Relaxed surfaces of Cu5Ni4Sb9Mg9 (I-4m2)

Miller indices refer to the conventional cell with roughly a = 12.9 Å, c = 6.1 Å. A slab's termination, or an adsorbate's site, needn't be the most stable one. Unless it was free, the lattice is the bulk crystal's, which may come from another functional.

A (100) slab (10 Cu, 18 Mg, 8 Ni and 18 Sb atoms), relaxed in RPBE:
54
Lattice="6.2276 0 0 0 13.2382 0 0 0 25.4465" pbc="T T F"
Sb 1.491 0 7.006
Mg 4.615 0 7.242
Cu 2.947 2.222 7.247
Sb 1.572 4.511 7.194
Sb 1.572 8.727 7.194
Cu 2.947 11.016 7.247
Mg 4.67 4.501 7.291
Mg 4.67 8.737 7.291
Ni 3.028 6.619 7.465
Sb 4.721 2.267 9.333
Sb 4.721 10.971 9.333
Cu 0.065 0 9.38
Mg 1.535 2.25 9.413
Ni 0.026 4.413 9.435
Sb 4.687 6.619 9.447
Ni 0.026 8.825 9.435
Mg 1.535 10.988 9.413
Mg 1.526 6.619 9.498
Mg 4.74 0 11.627
Cu 3.153 2.208 11.59
Mg 4.708 4.44 11.602
Sb 1.589 4.456 11.615
Ni 3.165 6.619 11.638
Sb 1.589 8.782 11.615
Mg 4.708 8.798 11.602
Cu 3.153 11.03 11.59
Sb 1.568 0 11.653
Ni 0.052 0 13.808
Mg 1.594 2.179 13.845
Sb 4.703 2.163 13.832
Mg 1.626 6.619 13.82
Sb 4.682 6.619 13.793
Mg 1.594 11.059 13.845
Sb 4.703 11.075 13.832
Cu 0.039 4.411 13.857
Cu 0.039 8.827 13.857
Mg 4.639 0 15.948
Sb 1.573 0 16
Ni 3.14 2.206 16.011
Mg 4.649 4.369 16.034
Mg 4.649 8.869 16.034
Ni 3.14 11.032 16.011
Sb 1.607 4.352 16.114
Cu 3.179 6.619 16.067
Sb 1.607 8.886 16.114
Ni 6.142 0 17.981
Mg 1.556 2.118 18.155
Cu 6.061 4.397 18.2
Mg 1.502 6.619 18.205
Cu 6.061 8.841 18.2
Mg 1.556 11.12 18.155
Sb 4.686 2.108 18.253
Sb 4.686 11.131 18.253
Sb 4.605 6.619 18.441

A (100) slab with H added as an adsorbate (10 Cu, 1 H, 18 Mg, 8 Ni and 18 Sb atoms), relaxed in RPBE with the first 36 atoms held:
55
Lattice="6.2276 0 0 0 13.2382 0 0 0 25.4465" pbc="T T F"
Sb 1.491 0 5.756
Sb 1.572 4.511 5.944
Sb 1.572 8.727 5.944
Mg 4.615 0 5.992
Cu 2.947 2.222 5.997
Mg 4.67 4.501 6.041
Mg 4.67 8.737 6.041
Cu 2.947 11.016 5.997
Ni 3.028 6.619 6.215
Cu 0.065 0 8.13
Sb 4.721 2.267 8.083
Sb 4.721 10.971 8.083
Mg 1.535 2.25 8.163
Ni 0.026 4.413 8.185
Mg 1.526 6.619 8.248
Sb 4.687 6.619 8.197
Ni 0.026 8.825 8.185
Mg 1.535 10.988 8.163
Cu 3.153 2.208 10.34
Cu 3.153 11.03 10.34
Sb 1.568 0 10.403
Mg 4.74 0 10.377
Mg 4.708 4.44 10.352
Sb 1.589 4.456 10.365
Ni 3.165 6.619 10.388
Sb 1.589 8.782 10.365
Mg 4.708 8.798 10.352
Sb 4.682 6.619 12.543
Ni 0.052 0 12.558
Mg 1.594 2.179 12.595
Sb 4.703 2.163 12.582
Cu 0.039 4.411 12.607
Mg 1.626 6.619 12.57
Cu 0.039 8.827 12.607
Mg 1.594 11.059 12.595
Sb 4.703 11.075 12.582
Sb 1.608 0 14.677
Mg 4.719 0 14.762
Ni 3.142 2.169 14.757
Mg 4.643 4.361 14.789
Cu 3.177 6.619 14.809
Mg 4.643 8.876 14.789
Ni 3.142 11.068 14.757
Sb 1.614 4.329 14.873
Sb 1.614 8.909 14.873
Ni 0.061 -0.001 16.885
Cu 6.081 4.377 16.937
Mg 1.503 6.619 16.932
Cu 6.081 8.861 16.937
Mg 1.664 2.007 16.995
Sb 4.703 2.089 16.96
Sb 4.703 11.148 16.96
Mg 1.665 11.23 16.996
Sb 4.621 6.619 17.174
H 1.376 -0.001 17.772

A (100) slab with H added as an adsorbate (10 Cu, 1 H, 18 Mg, 8 Ni and 18 Sb atoms), relaxed in RPBE with the first 36 atoms held:
55
Lattice="6.2276 0 0 0 13.2382 0 0 0 25.4465" pbc="T T F"
Sb 1.491 0 5.756
Sb 1.572 4.511 5.944
Sb 1.572 8.727 5.944
Mg 4.615 0 5.992
Cu 2.947 2.222 5.997
Mg 4.67 4.501 6.041
Mg 4.67 8.737 6.041
Cu 2.947 11.016 5.997
Ni 3.028 6.619 6.215
Cu 0.065 0 8.13
Sb 4.721 2.267 8.083
Sb 4.721 10.971 8.083
Mg 1.535 2.25 8.163
Ni 0.026 4.413 8.185
Mg 1.526 6.619 8.248
Sb 4.687 6.619 8.197
Ni 0.026 8.825 8.185
Mg 1.535 10.988 8.163
Cu 3.153 2.208 10.34
Cu 3.153 11.03 10.34
Sb 1.568 0 10.403
Mg 4.74 0 10.377
Mg 4.708 4.44 10.352
Sb 1.589 4.456 10.365
Ni 3.165 6.619 10.388
Sb 1.589 8.782 10.365
Mg 4.708 8.798 10.352
Sb 4.682 6.619 12.543
Ni 0.052 0 12.558
Mg 1.594 2.179 12.595
Sb 4.703 2.163 12.582
Cu 0.039 4.411 12.607
Mg 1.626 6.619 12.57
Cu 0.039 8.827 12.607
Mg 1.594 11.059 12.595
Sb 4.703 11.075 12.582
Sb 1.647 8.887 14.715
Mg 4.648 13.236 14.701
Ni 3.16 2.216 14.763
Mg 4.657 4.395 14.793
Cu 3.176 6.652 14.841
Ni 3.155 11.008 14.782
Sb 1.584 13.22 14.762
Sb 1.626 4.384 14.864
Mg 4.765 8.866 14.936
Ni 6.167 13.224 16.731
Mg 1.565 2.141 16.876
Cu 6.121 4.462 16.931
Sb 4.723 2.119 16.978
Mg 1.561 10.924 16.975
Sb 4.656 11.159 16.985
Mg 1.581 6.892 17.075
Sb 4.617 6.629 17.176
Cu 6.086 8.884 17.264
H 1.309 8.951 17.994
